Relaxed surfaces of HfMgN2 (I41/amd)

Miller indices refer to the conventional cell with roughly a = 4.5 Å, c = 9.0 Å. A slab's termination, or an adsorbate's site, needn't be the most stable one. Unless it was free, the lattice is the bulk crystal's, which may come from another functional.

A (001) slab (6 Hf, 6 Mg and 12 N atoms), relaxed in r2SCAN:
24
Lattice="4.4182 0 0 0 4.4182 0 0 0 26.6174" pbc="T T F"
N 0 0 7.487
Mg 2.209 0 7.617
Hf 0 2.209 7.634
N 2.209 2.209 7.719
N 0 2.209 9.723
Mg 0 0 9.827
Hf 2.209 2.209 9.868
N 2.209 0 9.987
N 2.209 2.209 12.073
Hf 2.209 0 12.155
Mg 0 2.209 12.194
N 0 0 12.254
N 2.209 0 14.364
Mg 2.209 2.209 14.423
Hf 0 0 14.462
N 0 2.209 14.545
N 0 0 16.631
Hf 0 2.209 16.75
Mg 2.209 0 16.79
N 2.209 2.209 16.894
N 0 2.209 18.899
Mg 0 0 19
Hf 2.209 2.209 18.984
N 2.209 0 19.13

A (100) slab (10 Hf, 10 Mg and 20 N atoms), relaxed in r2SCAN:
40
Lattice="4.4182 0 0 0 9.1435 0 0 0 23.8363" pbc="T T F"
N 2.209 0.093 7.483
N 0 2.192 7.483
Mg 0 4.59 7.511
Mg 2.209 6.839 7.511
Hf 2.209 2.313 7.597
N 2.209 4.457 7.556
N 0 6.972 7.556
Hf 0 9.117 7.597
Mg 0 2.304 9.713
N 2.209 2.35 9.686
Hf 2.209 4.605 9.695
N 0 4.67 9.744
Hf 0 6.825 9.695
N 2.209 6.759 9.744
N 0 9.079 9.686
Mg 2.209 9.125 9.713
N 2.209 0.086 11.918
N 0 2.199 11.918
Hf 2.209 2.297 11.918
N 2.209 4.436 11.918
Mg 0 4.557 11.918
Mg 2.209 6.872 11.918
N 0 6.993 11.918
Hf 0 9.132 11.918
Mg 0 2.304 14.124
Hf 2.209 4.605 14.141
N 0 4.67 14.093
Hf 0 6.825 14.141
N 2.209 6.759 14.093
Mg 2.209 9.125 14.124
N 2.209 2.35 14.151
N 0 9.079 14.151
Hf 2.209 2.313 16.239
Hf 0 9.117 16.239
N 2.209 4.457 16.281
Mg 0 4.59 16.326
Mg 2.209 6.839 16.326
N 0 6.972 16.281
N 2.209 0.093 16.353
N 0 2.192 16.353
